Relaxed surfaces of Ni13Ir3 (Amm2)

Miller indices refer to the conventional cell with roughly a = 7.2 Å, b = 7.2 Å, c = 7.2 Å. A slab's termination, or an adsorbate's site, needn't be the most stable one. Unless it was free, the lattice is the bulk crystal's, which may come from another functional.

A (111) slab with N added as an adsorbate (6 Ir, 1 N and 26 Ni atoms, net moment 18.8 μB), relaxed in RPBE with the first 16 atoms held:
33
Lattice="5.1333 0 0 0.0047 8.8988 0 0 0 20.6442" pbc="T T F"
Ni 1.278 5.185 5.947
Ni 2.542 7.413 5.933
Ni 1.29 0.731 5.959
Ir 3.834 0.722 5.958
Ni 2.532 2.957 5.956
Ir 5.128 2.958 5.968
Ni 3.831 5.166 5.959
Ni 5.133 7.416 5.965
Ni 1.27 2.203 8.041
Ni 3.822 2.202 8.04
Ni 2.534 4.429 8.014
Ni 5.128 4.421 8.002
Ni 1.271 6.671 8.009
Ir 3.82 6.675 8.002
Ni 2.534 8.893 8.034
Ni 5.132 8.895 8.038
Ni 2.519 1.44 10.081
Ni 5.119 1.454 10.086
Ni 1.264 3.678 10.1
Ir 3.812 3.665 10.127
Ni 2.52 5.936 10.124
Ir 5.121 5.939 10.146
Ni 1.271 8.159 10.141
Ni 3.825 8.176 10.071
Ni 1.25 0.788 12.112
Ir 3.817 0.79 12.228
Ni 2.52 2.955 12.176
Ni 5.12 2.958 12.196
Ni 3.81 5.122 12.199
Ni 1.264 5.158 12.203
Ni 2.52 7.35 12.252
Ni 5.128 7.36 12.274
N 3.809 8.147 13.249

A (111) slab with N added as an adsorbate (6 Ir, 1 N and 26 Ni atoms, net moment 18.8 μB), relaxed in RPBE with the first 16 atoms held:
33
Lattice="5.1333 0 0 0.0047 8.8988 0 0 0 20.6442" pbc="T T F"
Ni 1.265 5.161 5.934
Ni 3.816 5.178 5.942
Ni 1.255 0.718 5.974
Ir 3.822 0.714 5.971
Ni 2.53 2.925 5.969
Ni 5.121 2.928 5.951
Ni 2.535 7.403 5.975
Ni 5.118 7.408 5.969
Ni 2.525 1.455 8.041
Ni 5.125 1.459 8.035
Ni 1.271 3.674 8.019
Ir 3.82 3.666 8.018
Ni 2.522 5.926 8.011
Ir 5.123 5.922 8.017
Ni 1.275 8.16 8.026
Ni 3.827 8.16 8.028
Ni 0.004 0.008 10.075
Ni 1.277 2.223 10.09
Ni 3.834 2.215 10.096
Ni 0.007 4.416 10.104
Ni 1.28 6.669 10.124
Ni 2.539 8.897 10.089
Ni 2.541 4.44 10.16
Ir 3.826 6.66 10.158
Ni 2.528 2.919 12.134
Ni 1.286 0.725 12.164
Ir 3.829 0.716 12.168
Ir 5.126 2.922 12.243
Ni 2.537 7.427 12.199
Ni 0.007 7.475 12.155
Ni 3.815 5.238 12.297
Ni 1.283 5.26 12.291
N 5.132 4.457 13.284

A (111) slab (9 Ir and 39 Ni atoms, net moment 38.2 μB), relaxed in r2SCAN with the first 16 atoms held:
48
Lattice="5.0497 0 0 0.0005 8.7488 0 0 0 24.6811" pbc="T T F"
Ni 0 0 11.289
Ni 2.476 0 11.289
Ni 1.255 2.167 11.284
Ni 3.756 2.155 11.288
Ni 2.483 4.35 11.323
Ni 5.049 4.35 11.323
Ni 1.245 6.565 11.33
Ir 3.748 6.565 11.339
Ni 1.244 0.69 13.361
Ir 3.748 0.682 13.365
Ni 2.483 2.916 13.352
Ir 5.049 2.917 13.352
Ni 1.255 5.116 13.368
Ni 3.756 5.116 13.381
Ni 0 7.264 13.391
Ni 2.468 7.259 13.397
Ni 1.226 0.706 7.239
Ir 3.748 0.706 7.227
Ni 2.454 2.881 7.231
Ni 5.041 2.884 7.219
Ni 1.248 5.063 7.193
Ni 3.736 5.092 7.193
Ni 2.468 7.267 7.239
Ni 5.024 7.288 7.22
Ir 3.735 3.599 9.232
Ni 2.477 5.828 9.247
Ir 5.046 5.84 9.211
Ni 2.465 1.413 9.265
Ni 5.044 1.426 9.271
Ni 1.235 3.607 9.267
Ni 1.25 8.03 9.256
Ni 3.752 8.025 9.257
Ni 2.477 1.439 15.434
Ni 5.046 1.441 15.45
Ni 1.253 3.65 15.435
Ni 0.008 5.838 15.413
Ni 2.482 5.837 15.406
Ni 1.245 8.009 15.426
Ni 3.75 8.001 15.425
Ir 3.754 3.645 15.475
Ni 2.487 0.004 17.46
Ir 5.048 0.001 17.456
Ni 1.261 2.198 17.455
Ni 3.755 2.161 17.462
Ni 0.022 4.377 17.452
Ni 2.474 4.377 17.479
Ni 1.269 6.541 17.454
Ir 3.768 6.534 17.462

A (211) slab (12 Ir and 52 Ni atoms, net moment 51.1 μB), relaxed in r2SCAN with the first 24 atoms held:
64
Lattice="5.0497 0 0 0.0009 12.3709 0 0 0 25.264" pbc="T T F"
Ni 1.245 4.083 10.778
Ir 3.748 4.073 10.778
Ni 1.245 10.298 10.821
Ir 3.749 10.295 10.829
Ni 0 0 11.51
Ni 2.476 0 11.51
Ni 2.483 6.184 11.511
Ir 5.049 6.185 11.511
Ni 1.255 2.045 12.228
Ni 3.756 2.032 12.228
Ni 3.756 8.248 12.271
Ni 1.256 8.253 12.259
Ni 2.483 4.09 12.993
Ni 5.049 4.09 12.993
Ni 0.001 10.27 12.997
Ni 2.468 10.263 13.002
Ni 1.245 6.176 13.737
Ir 3.748 6.172 13.746
Ni 1.245 12.331 13.694
Ir 3.749 12.322 13.695
Ni 2.483 2.062 14.427
Ir 5.049 2.062 14.427
Ni 0.001 8.249 14.426
Ni 2.477 8.248 14.427
Ni 2.457 0.021 7.332
Ni 0.001 0.052 7.33
Ni 0.007 6.184 7.324
Ni 2.466 6.155 7.282
Ir 3.759 2.048 7.949
Ni 1.253 8.19 7.924
Ir 3.742 8.189 7.918
Ni 1.235 2.051 7.956
Ir 5.035 10.292 8.519
Ni 2.475 4.089 8.581
Ni 5.046 4.091 8.566
Ni 2.46 10.265 8.599
Ni 1.261 6.14 9.327
Ni 3.751 6.14 9.327
Ni 1.247 12.357 9.379
Ni 3.755 12.359 9.374
Ni 0.003 2.031 10.104
Ni 2.469 2.019 10.088
Ni 0.001 8.223 10.1
Ni 2.481 8.213 10.101
Ni 3.754 4.116 15.149
Ni 1.25 10.285 15.143
Ni 3.754 10.263 15.129
Ni 1.256 4.135 15.156
Ni 0.003 6.172 15.873
Ni 2.47 6.166 15.886
Ni 5.047 12.35 15.885
Ni 2.476 12.357 15.867
Ni 1.255 2.097 16.63
Ni 1.271 8.241 16.612
Ir 3.751 2.06 16.739
Ir 3.765 8.209 16.719
Ni 2.49 4.13 17.271
Ni 5.039 4.131 17.285
Ir 0 10.307 17.291
Ni 2.486 10.304 17.298
Ni 1.243 6.117 17.912
Ni 3.761 6.063 17.891
Ni 3.743 12.295 17.918
Ni 1.274 12.358 17.938

A (111) slab (9 Ir and 39 Ni atoms, net moment 38.3 μB), relaxed in r2SCAN with the first 16 atoms held:
48
Lattice="5.0497 0 0 0.0005 8.7488 0 0 0 24.6783" pbc="T T F"
Ni 0 1.429 11.322
Ni 2.468 1.424 11.329
Ni 1.245 3.605 11.293
Ir 3.748 3.596 11.297
Ni 2.483 5.831 11.284
Ir 5.049 5.831 11.284
Ni 1.256 8.031 11.3
Ni 3.756 8.03 11.313
Ni 0 0 13.344
Ni 2.476 0 13.345
Ni 1.255 2.167 13.339
Ni 3.756 2.155 13.344
Ni 2.483 4.35 13.379
Ni 5.049 4.35 13.379
Ni 1.245 6.565 13.385
Ir 3.748 6.565 13.395
Ni 1.248 2.185 7.218
Ni 3.757 2.215 7.225
Ni 2.488 4.33 7.232
Ni 1.262 6.508 7.204
Ir 3.755 6.51 7.196
Ni 2.475 8.732 7.199
Ir 5.049 8.738 7.186
Ni 5.046 4.339 7.253
Ni 0.001 2.91 9.231
Ni 2.474 2.911 9.234
Ni 1.26 5.074 9.215
Ni 3.759 5.065 9.22
Ni 0.003 7.264 9.244
Ni 1.241 0.73 9.271
Ir 3.747 0.733 9.262
Ni 2.486 7.263 9.251
Ni 1.243 0.69 15.395
Ir 3.746 0.681 15.442
Ir 0.01 2.912 15.415
Ni 2.492 2.915 15.395
Ni 1.255 5.12 15.422
Ni 3.753 5.112 15.431
Ni 2.463 7.265 15.445
Ni 5.048 7.269 15.432
Ni 5.04 5.849 17.439
Ni 2.478 5.85 17.425
Ni 1.239 8.01 17.43
Ni 3.761 7.972 17.441
Ni 2.478 1.444 17.46
Ni 5.043 1.426 17.483
Ni 1.245 3.67 17.469
Ir 3.742 3.667 17.497

A (122) slab (15 Ir and 65 Ni atoms, net moment 63.3 μB), relaxed in r2SCAN with the first 32 atoms held:
80
Lattice="5.0497 0 0 0.0005 15.1549 0 0 0 26.8714" pbc="T T F"
Ni 2.483 3.368 11.327
Ir 5.049 3.368 11.327
Ni 2.483 10.932 11.365
Ni 5.049 10.932 11.365
Ni 1.244 1.228 11.942
Ir 3.748 1.221 11.947
Ni 1.255 8.82 11.921
Ni 3.756 8.81 11.929
Ni 0 6.736 12.516
Ni 2.476 6.736 12.516
Ni 0 14.297 12.562
Ni 2.468 14.295 12.57
Ni 1.244 4.646 13.149
Ni 1.255 12.225 13.124
Ni 3.756 12.228 13.137
Ir 3.748 4.648 13.158
Ni 2.483 2.513 13.745
Ni 5.048 2.513 13.746
Ni 2.483 10.104 13.708
Ir 5.049 10.104 13.707
Ni 1.255 0.401 14.302
Ni 3.756 0.391 14.31
Ni 1.244 7.964 14.322
Ir 3.748 7.957 14.328
Ni 5.049 5.879 14.942
Ni 0 13.473 14.896
Ni 2.476 13.472 14.897
Ni 2.468 5.876 14.95
Ni 1.255 3.806 15.505
Ni 3.756 3.809 15.517
Ni 1.244 11.382 15.53
Ir 3.748 11.384 15.539
Ni 1.256 10.371 7.306
Ni 3.759 10.381 7.275
Ni 0.001 8.353 7.843
Ni 2.461 8.338 7.867
Ni 1.23 6.292 8.439
Ir 3.754 6.287 8.427
Ni 1.262 13.943 8.488
Ni 3.76 13.933 8.475
Ir 0.003 11.837 8.865
Ni 2.475 11.828 8.911
Ni 2.476 4.201 9.015
Ni 5.03 4.214 9.01
Ni 1.254 2.099 9.545
Ni 3.741 2.117 9.548
Ni 1.238 9.668 9.592
Ir 3.74 9.666 9.569
Ni 2.471 0.044 10.142
Ni 5.041 0.055 10.111
Ni 2.475 7.543 10.198
Ni 5.046 7.555 10.199
Ni 1.255 5.487 10.759
Ni 3.757 5.478 10.76
Ni 1.239 13.068 10.776
Ir 3.748 13.08 10.762
Ir 0.002 1.665 16.098
Ni 2.49 1.675 16.068
Ni 2.471 9.255 16.103
Ni 5.04 9.264 16.127
Ni 1.244 7.158 16.686
Ni 3.745 7.158 16.682
Ni 1.245 14.657 16.702
Ir 3.748 14.654 16.79
Ni 2.489 5.056 17.265
Ni 5.049 5.065 17.257
Ni 0.008 12.594 17.279
Ni 2.461 12.596 17.303
Ni 1.256 2.964 17.885
Ni 1.256 10.529 17.857
Ni 3.752 10.501 17.86
Ir 3.755 2.918 17.987
Ni 0.002 0.844 18.43
Ni 2.459 0.87 18.377
Ir 0 8.436 18.443
Ni 2.485 8.442 18.439
Ir 3.769 6.326 19.036
Ni 1.277 6.353 19.026
Ni 0.028 4.298 19.52
Ni 2.469 4.293 19.558

A (011) slab (9 Ir and 39 Ni atoms, net moment 36.8 μB), relaxed in r2SCAN with the first 16 atoms held:
48
Lattice="5.0497 0 0 0 7.1445 0 0 0 28.2565" pbc="T T F"
Ni 1.255 1.767 12.21
Ni 3.756 1.76 12.221
Ni 1.255 5.378 12.21
Ni 3.756 5.385 12.221
Ni 0 0 13.465
Ni 2.476 0 13.465
Ni 2.482 3.572 13.466
Ir 5.048 3.572 13.466
Ni 1.244 1.76 14.759
Ir 3.747 1.755 14.767
Ni 1.244 5.385 14.759
Ir 3.747 5.39 14.767
Ni 2.467 0 16.047
Ni 5.049 0 16.038
Ni 2.483 3.572 16.031
Ni 5.048 3.572 16.032
Ni 1.255 1.7 7.278
Ni 3.75 1.709 7.273
Ni 1.255 5.444 7.278
Ni 3.75 5.435 7.273
Ir 5.048 3.572 8.321
Ni 5.039 0 8.429
Ni 2.465 3.572 8.367
Ni 2.461 0 8.478
Ni 1.237 1.778 9.716
Ir 3.742 1.775 9.71
Ni 1.237 5.367 9.716
Ir 3.742 5.369 9.71
Ni 2.473 0 11.013
Ni 5.048 0 10.995
Ni 2.488 3.572 11.002
Ni 5.046 3.572 10.973
Ni 1.252 1.773 17.233
Ni 1.252 5.372 17.233
Ni 3.754 1.763 17.277
Ni 3.754 5.381 17.277
Ni 0 0 18.479
Ni 2.488 0 18.489
Ir 0.005 3.572 18.523
Ni 2.488 3.572 18.513
Ni 1.256 1.745 19.766
Ni 1.256 5.399 19.766
Ir 3.758 1.761 19.883
Ir 3.758 5.383 19.883
Ni 0.024 0 20.927
Ni 2.47 3.572 20.932
Ni 2.455 0 20.97
Ni 0.012 3.572 20.987

A (122) slab (15 Ir and 65 Ni atoms, net moment 63.2 μB), relaxed in r2SCAN with the first 28 atoms held:
80
Lattice="5.0497 0 0 0.0005 15.1549 0 0 0 26.2769" pbc="T T F"
Ni 1.255 0.401 11.327
Ni 3.756 0.391 11.334
Ni 1.244 7.964 11.347
Ir 3.748 7.957 11.353
Ni 0 13.473 11.921
Ni 2.476 13.472 11.922
Ni 2.468 5.876 11.975
Ni 5.049 5.879 11.967
Ni 1.255 3.806 12.53
Ni 3.756 3.809 12.542
Ni 1.244 11.382 12.555
Ir 3.748 11.384 12.564
Ni 2.482 1.685 13.113
Ir 5.048 1.685 13.113
Ni 2.483 9.249 13.151
Ni 5.048 9.249 13.151
Ni 1.255 7.138 13.707
Ni 3.756 7.127 13.715
Ni 1.244 14.7 13.728
Ir 3.748 14.693 13.733
Ni 0 5.054 14.302
Ni 2.476 5.054 14.302
Ni 5.049 12.615 14.348
Ni 2.468 12.612 14.356
Ni 1.244 2.963 14.935
Ir 3.747 2.965 14.944
Ni 1.255 10.542 14.91
Ni 3.756 10.545 14.923
Ni 0.018 15.048 7.342
Ni 2.451 15.042 7.35
Ir 3.755 13.01 7.845
Ni 1.256 5.498 7.891
Ni 3.755 5.494 7.891
Ni 1.231 12.982 7.855
Ni 2.464 3.388 8.37
Ir 5.049 3.404 8.376
Ni 2.471 10.927 8.433
Ni 5.03 10.941 8.409
Ir 3.747 1.283 8.888
Ni 1.253 8.824 8.945
Ni 1.254 1.277 8.978
Ni 3.738 8.835 8.956
Ni 5.044 6.791 9.515
Ni 2.462 6.779 9.553
Ni 2.477 14.289 9.599
Ni 5.043 14.305 9.597
Ni 1.237 4.662 10.183
Ir 3.742 4.671 10.176
Ni 1.25 12.222 10.175
Ni 3.752 12.21 10.175
Ir 5.044 10.092 10.711
Ni 2.492 2.513 10.784
Ni 5.044 2.513 10.766
Ni 2.477 10.095 10.753
Ni 2.473 0.837 15.52
Ni 5.041 0.849 15.544
Ni 2.488 8.42 15.473
Ir 5.048 8.424 15.493
Ni 1.246 6.267 16.086
Ir 3.747 6.254 16.129
Ni 1.244 13.886 16.09
Ni 3.747 13.886 16.093
Ni 0.005 4.146 16.739
Ni 0.004 11.78 16.667
Ni 2.485 11.776 16.672
Ni 2.466 4.148 16.763
Ni 1.253 2.096 17.288
Ni 3.755 2.076 17.287
Ni 1.26 9.641 17.31
Ir 3.751 9.635 17.391
Ni 2.486 0.003 17.852
Ni 0.01 7.534 17.914
Ni 2.48 7.549 17.894
Ir 5.048 15.151 17.851
Ni 1.243 5.488 18.351
Ni 3.764 5.482 18.381
Ir 3.765 13.039 18.445
Ni 1.274 13.062 18.434
Ni 0.026 11.011 18.923
Ni 2.462 11.005 18.964

A (131) slab (15 Ir and 65 Ni atoms, net moment 62.3 μB), relaxed in r2SCAN with the first 32 atoms held:
80
Lattice="8.7488 0 0 -2.9195 9.6707 0 0 0 24.0713" pbc="T T F"
Ni 3.633 1.117 10.408
Ni 8.058 1.117 10.42
Ni 2.914 3.516 10.41
Ni 7.313 3.547 10.394
Ir 2.233 5.967 10.436
Ni 6.548 5.976 10.421
Ni 1.479 8.403 10.428
Ni 5.829 8.378 10.452
Ni 1.485 1.792 11.466
Ir 5.832 1.76 11.487
Ni 0.759 4.192 11.514
Ir 5.099 4.239 11.494
Ni -0.002 6.617 11.522
Ni 4.405 6.663 11.511
Ni 3.662 9.011 11.496
Ni -0.736 9.056 11.481
Ni 4.399 0.03 12.547
Ni 0 0 12.563
Ir -0.682 2.45 12.59
Ni 3.633 2.46 12.575
Ni -1.436 4.886 12.581
Ni 2.915 4.861 12.605
Ni 2.224 7.271 12.574
Ni 6.548 7.271 12.561
Ir 2.184 0.722 13.647
Ni 0.747 5.494 13.649
Ni 5.098 5.539 13.634
Ir -0.002 7.914 13.641
Ni 4.4 7.946 13.62
Ni 6.594 0.675 13.667
Ni 1.49 3.147 13.665
Ni 5.833 3.1 13.675
Ir 2.924 8.808 7.249
Ir 5.083 1.611 7.27
Ni -0.083 3.902 7.348
Ni 4.32 3.984 7.328
Ni -0.851 6.351 7.289
Ni 3.615 6.376 7.338
Ni -1.476 8.843 7.318
Ni 0.731 1.619 7.387
Ni 6.501 4.619 8.198
Ni 5.802 7.031 8.248
Ni 1.481 7.094 8.229
Ni 0.74 9.502 8.237
Ir 5.112 9.478 8.185
Ni 2.92 2.222 8.274
Ni 7.259 2.224 8.257
Ni 2.211 4.611 8.252
Ni 5.102 2.918 9.343
Ir 0.011 5.282 9.317
Ni 4.41 5.314 9.347
Ir -0.711 7.765 9.323
Ni 1.494 0.513 9.377
Ni 5.83 0.467 9.375
Ni 0.759 2.869 9.363
Ni 3.687 7.715 9.386
Ni -0.015 1.338 14.715
Ni 4.386 1.356 14.702
Ni -0.71 3.745 14.696
Ni 3.619 3.742 14.688
Ni 2.895 6.145 14.685
Ni -1.444 6.165 14.664
Ni -2.223 8.609 14.683
Ir 2.219 8.59 14.752
Ni 2.198 2.036 15.813
Ni 6.611 1.999 15.842
Ni 1.472 4.427 15.779
Ni 0.771 6.799 15.837
Ni 4.431 9.31 15.832
Ir 5.836 4.398 15.866
Ir 5.114 6.874 15.878
Ni 0.017 9.279 15.853
Ni 0.79 0.257 16.695
Ni 5.191 0.328 16.719
Ni 4.385 2.622 16.673
Ni 0.086 2.668 16.704
Ni 3.595 5.047 16.688
Ni -1.391 7.519 16.684
Ir -0.68 5.072 16.788
Ni 2.959 7.514 16.76

A (211) slab (12 Ir and 52 Ni atoms, net moment 51.3 μB), relaxed in r2SCAN with the first 20 atoms held:
64
Lattice="5.0497 0 0 0.0009 12.3709 0 0 0 26.0288" pbc="T T F"
Ni 1.245 4.083 11.543
Ir 3.748 4.073 11.543
Ni 1.245 10.298 11.586
Ir 3.749 10.295 11.594
Ni 0 0 12.275
Ni 2.476 0 12.275
Ni 2.483 6.184 12.276
Ir 5.049 6.185 12.276
Ni 1.255 2.045 12.993
Ni 3.756 2.032 12.993
Ni 3.756 8.248 13.036
Ni 1.256 8.253 13.024
Ni 2.483 4.09 13.757
Ni 5.049 4.09 13.758
Ni 0.001 10.27 13.761
Ni 2.468 10.263 13.766
Ni 1.245 6.176 14.502
Ir 3.748 6.172 14.511
Ni 1.245 12.331 14.459
Ir 3.749 12.322 14.46
Ni 1.285 10.414 7.293
Ni 3.715 10.435 7.322
Ni 2.477 0.032 7.98
Ni 5.031 0.024 7.976
Ni 2.455 6.13 8.043
Ni 5.041 6.17 8.086
Ir 3.732 8.186 8.542
Ni 1.238 8.176 8.631
Ni 1.229 2.036 8.712
Ir 3.76 2.049 8.699
Ni 2.47 4.085 9.347
Ni 5.042 4.093 9.328
Ni 2.473 10.29 9.381
Ir 5.044 10.288 9.365
Ni 1.25 0.008 10.122
Ni 3.758 0.011 10.129
Ni 1.249 6.14 10.087
Ni 3.744 6.144 10.092
Ni 2.47 2.018 10.843
Ni 2.49 8.209 10.821
Ni 5.032 8.207 10.819
Ni 0.002 2.03 10.861
Ni 2.491 2.064 15.207
Ir 5.041 2.057 15.213
Ni 0.006 8.24 15.176
Ni 2.478 8.243 15.172
Ni 3.756 4.14 15.92
Ni 1.262 4.159 15.914
Ni 1.249 10.277 15.915
Ni 3.753 10.261 15.903
Ni 2.474 12.35 16.63
Ni 0.008 6.177 16.699
Ni 2.478 6.172 16.73
Ni 5.049 12.335 16.653
Ni 1.263 8.219 17.331
Ir 3.764 8.202 17.339
Ni 1.252 2.062 17.419
Ir 3.752 2.052 17.517
Ni 0.011 4.096 17.948
Ni 2.468 4.093 17.942
Ni 2.481 10.276 18.069
Ir 5.047 10.284 18.066
Ni 1.272 12.332 18.701
Ni 3.732 12.28 18.679

A (001) slab (9 Ir and 39 Ni atoms, net moment 37.6 μB), relaxed in r2SCAN with the first 16 atoms held:
48
Lattice="7.141 0 0 0 7.1445 0 0 0 23.3177" pbc="T T F"
Ni 3.57 1.767 10.731
Ni 3.57 5.378 10.731
Ni 1.819 0 10.755
Ni 5.321 0 10.755
Ir 0 1.755 10.776
Ni 1.814 3.572 10.751
Ni 5.327 3.572 10.751
Ir 0 5.39 10.776
Ni 3.57 0 12.506
Ni 1.776 1.76 12.541
Ni 5.365 1.76 12.541
Ir 3.57 3.572 12.508
Ni 1.776 5.385 12.541
Ni 5.365 5.385 12.541
Ni 0 0 12.587
Ni 0 3.572 12.565
Ni 0 1.7 7.24
Ir 3.57 1.749 7.204
Ni 0 5.444 7.24
Ir 3.57 5.395 7.204
Ni 1.792 0 7.313
Ni 5.349 0 7.313
Ni 1.864 3.572 7.254
Ni 5.277 3.572 7.254
Ir 0 3.572 8.864
Ni 0 0 8.95
Ni 3.57 0 9.014
Ni 1.795 1.768 8.968
Ni 5.346 1.768 8.968
Ni 3.57 3.572 8.97
Ni 1.795 5.377 8.968
Ni 5.346 5.377 8.968
Ni 1.766 0 14.305
Ni 5.375 0 14.305
Ni 0 1.786 14.293
Ni 1.756 3.572 14.328
Ni 5.385 3.572 14.328
Ni 0 5.358 14.293
Ir 3.57 1.768 14.413
Ir 3.57 5.377 14.413
Ni 0 0 15.94
Ni 1.688 1.757 16.011
Ni 5.453 1.757 16.011
Ni 1.688 5.388 16.011
Ni 5.453 5.388 16.011
Ni 3.57 0 16.089
Ir 0 3.572 16.071
Ni 3.57 3.572 16.074

A (010) slab (9 Ir and 39 Ni atoms, net moment 37.1 μB), relaxed in r2SCAN with the first 16 atoms held:
48
Lattice="7.1445 0 0 0 7.1416 0 0 0 23.2805" pbc="T T F"
Ni 0 1.82 10.73
Ni 3.572 1.816 10.736
Ni 1.76 0.035 10.755
Ni 5.385 0.035 10.755
Ni 1.76 3.606 10.774
Ni 5.385 3.606 10.774
Ni 0 5.391 10.799
Ni 3.572 5.387 10.794
Ni 0 -0.001 12.55
Ir 3.572 0.001 12.55
Ir 1.755 1.841 12.55
Ir 5.39 1.841 12.55
Ni 3.572 3.63 12.55
Ni 0 3.652 12.55
Ni 1.767 5.366 12.55
Ni 5.378 5.366 12.55
Ni 0 5.416 7.24
Ni 3.572 5.489 7.232
Ni 1.762 0.136 7.315
Ni 5.383 0.136 7.315
Ni 3.572 1.74 7.306
Ni 1.705 3.503 7.281
Ni 5.439 3.503 7.281
Ni 0 1.795 7.377
Ir 3.572 3.564 8.909
Ir 1.758 5.412 8.911
Ir 5.387 5.412 8.911
Ni 0 0.071 9.015
Ni 3.572 0.054 8.995
Ni 1.769 1.8 9.011
Ni 5.376 1.8 9.011
Ni 0 3.577 8.997
Ni 1.754 0.034 14.349
Ni 5.39 0.034 14.349
Ni 1.768 3.605 14.348
Ni 5.376 3.605 14.348
Ni 0 5.401 14.295
Ni 0 1.808 14.362
Ni 3.572 1.826 14.372
Ni 3.572 5.389 14.352
Ni 3.572 0.024 16.02
Ni 0 0.05 16.04
Ni 1.776 1.806 16.046
Ni 5.368 1.806 16.046
Ni 0 3.584 16.013
Ir 3.572 3.587 16.119
Ir 1.743 5.404 16.123
Ir 5.401 5.404 16.123

A (131) slab (15 Ir and 65 Ni atoms, net moment 64.1 μB), relaxed in r2SCAN with the first 32 atoms held:
80
Lattice="8.7488 0 0 -2.9195 9.6707 0 0 0 24.0615" pbc="T T F"
Ni 1.49 0.509 10.431
Ni 5.832 0.463 10.442
Ni 0.747 2.857 10.415
Ni 5.098 2.902 10.401
Ir -0.002 5.277 10.407
Ni 4.4 5.309 10.386
Ni 3.674 7.709 10.434
Ir -0.735 7.756 10.414
Ni 3.633 1.117 11.48
Ni 8.058 1.117 11.493
Ni 2.914 3.516 11.483
Ni 7.313 3.547 11.466
Ir 2.233 5.967 11.509
Ni 6.548 5.976 11.494
Ni 1.479 8.403 11.501
Ni 5.829 8.378 11.525
Ni 1.485 1.792 12.539
Ir 5.832 1.76 12.56
Ni 0.759 4.192 12.587
Ir 5.099 4.239 12.567
Ni -0.002 6.617 12.595
Ni 4.405 6.663 12.584
Ni 3.662 9.011 12.569
Ni -0.736 9.056 12.554
Ni 0 0 13.636
Ni 4.399 0.03 13.62
Ni 3.633 2.46 13.647
Ni 2.224 7.271 13.646
Ni 6.548 7.271 13.634
Ir -0.682 2.45 13.662
Ni -1.436 4.886 13.654
Ni 2.915 4.861 13.678
Ni 7.327 0.989 7.315
Ir 2.21 3.336 7.308
Ni 5.118 8.049 7.345
Ni 2.893 0.89 7.375
Ni 6.56 3.402 7.394
Ni 1.405 5.74 7.361
Ni 5.785 5.716 7.42
Ni 0.678 8.151 7.353
Ir 5.097 1.605 8.168
Ni 0.011 3.957 8.231
Ni -0.755 6.403 8.216
Ni 3.631 6.366 8.219
Ir 2.911 8.792 8.201
Ni 0.775 1.589 8.259
Ni 4.362 4.009 8.258
Ni -1.442 8.843 8.252
Ir 5.166 9.507 9.34
Ni 2.926 2.238 9.412
Ni 7.341 2.264 9.371
Ni 2.236 4.643 9.368
Ni 6.56 4.647 9.367
Ni 5.843 7.048 9.373
Ni 1.501 7.075 9.356
Ni 0.737 9.505 9.401
Ir 2.167 0.704 14.741
Ni 6.573 0.666 14.701
Ni 1.493 3.137 14.708
Ni 5.827 3.092 14.738
Ni 0.723 5.482 14.707
Ni 5.106 5.528 14.702
Ir -0.024 7.9 14.733
Ni 4.392 7.943 14.654
Ni 0.012 1.334 15.817
Ni 4.417 1.376 15.829
Ni -0.702 3.783 15.845
Ni 3.705 3.788 15.833
Ni -1.474 6.181 15.834
Ni 2.946 6.163 15.8
Ni -2.213 8.575 15.811
Ir 2.255 8.606 15.911
Ni 6.624 1.992 16.744
Ni 2.282 2.111 16.721
Ni 1.541 4.425 16.658
Ni 0.802 6.739 16.727
Ni 4.433 9.285 16.74
Ir 5.865 4.397 16.805
Ir 5.066 6.866 16.79
Ni 0.067 9.328 16.801

A (113) slab (15 Ir and 65 Ni atoms, net moment 63.5 μB), relaxed in r2SCAN with the first 32 atoms held:
80
Lattice="8.7488 0 0 2.92 9.6701 0 0 0 24.0619" pbc="T T F"
Ir 3.597 0.211 10.429
Ni 8.03 0.228 10.431
Ni 8.749 2.637 10.388
Ni 4.35 2.665 10.408
Ni 5.116 5.065 10.404
Ni 9.439 5.054 10.409
Ni 5.835 7.446 10.43
Ni 10.185 7.479 10.442
Ni 2.155 1.961 11.492
Ir 6.565 2 11.525
Ir 2.917 4.395 11.467
Ni 7.264 4.429 11.486
Ni 3.651 6.838 11.502
Ni 8.002 6.804 11.469
Ni 4.344 9.24 11.538
Ni 8.751 9.209 11.502
Ni 5.835 6.153 12.542
Ni 4.351 1.326 12.595
Ni 8.749 1.293 12.584
Ni 5.116 3.745 12.584
Ir 9.431 3.727 12.583
Ni 10.185 6.182 12.561
Ni 6.525 8.57 12.563
Ni 10.951 8.582 12.557
Ni 2.167 0.651 13.622
Ni 7.99 5.477 13.645
Ni 4.349 7.945 13.64
Ir 8.751 7.912 13.62
Ni 6.565 0.685 13.655
Ni 2.916 3.056 13.655
Ni 7.259 3.087 13.692
Ir 3.65 5.516 13.678
Ir 2.928 7.026 7.225
Ni 5.733 2.271 7.313
Ir 6.567 4.627 7.311
Ni 7.927 9.421 7.302
Ni 3.596 9.539 7.328
Ni 1.398 2.217 7.373
Ni 2.152 4.545 7.367
Ni 7.224 7.054 7.379
Ir 9.431 6.376 8.141
Ni 3.59 1.565 8.23
Ni 8.014 1.575 8.213
Ni 4.348 3.99 8.223
Ni 5.82 8.792 8.235
Ni 10.204 8.82 8.238
Ni 8.726 3.945 8.289
Ni 5.102 6.363 8.251
Ir 5.85 0.879 9.3
Ni 2.184 3.274 9.342
Ni 1.435 0.912 9.367
Ni 6.564 3.307 9.362
Ni 2.93 5.692 9.358
Ni 7.271 5.717 9.404
Ir 3.67 8.146 9.36
Ni 8.024 8.112 9.377
Ni 4.324 0.032 14.682
Ni 8.74 0.005 14.653
Ni 5.089 2.437 14.668
Ni 9.436 2.437 14.69
Ni 5.823 4.82 14.686
Ni 10.153 4.854 14.711
Ni 10.928 7.256 14.685
Ir 6.5 7.255 14.758
Ni 7.282 1.786 15.772
Ni 3.642 4.175 15.821
Ni 8.026 4.151 15.834
Ni 8.757 6.542 15.832
Ni 5.065 9.009 15.807
Ir 2.896 1.757 15.866
Ni 4.359 6.592 15.856
Ir 9.497 9.032 15.912
Ni 5.873 3.499 16.648
Ni 5.116 1.175 16.675
Ni 1.452 3.581 16.703
Ni 6.614 5.832 16.714
Ni 2.207 5.938 16.689
Ni 2.946 8.326 16.685
Ir 0.638 1.084 16.773
Ni 7.31 8.355 16.757
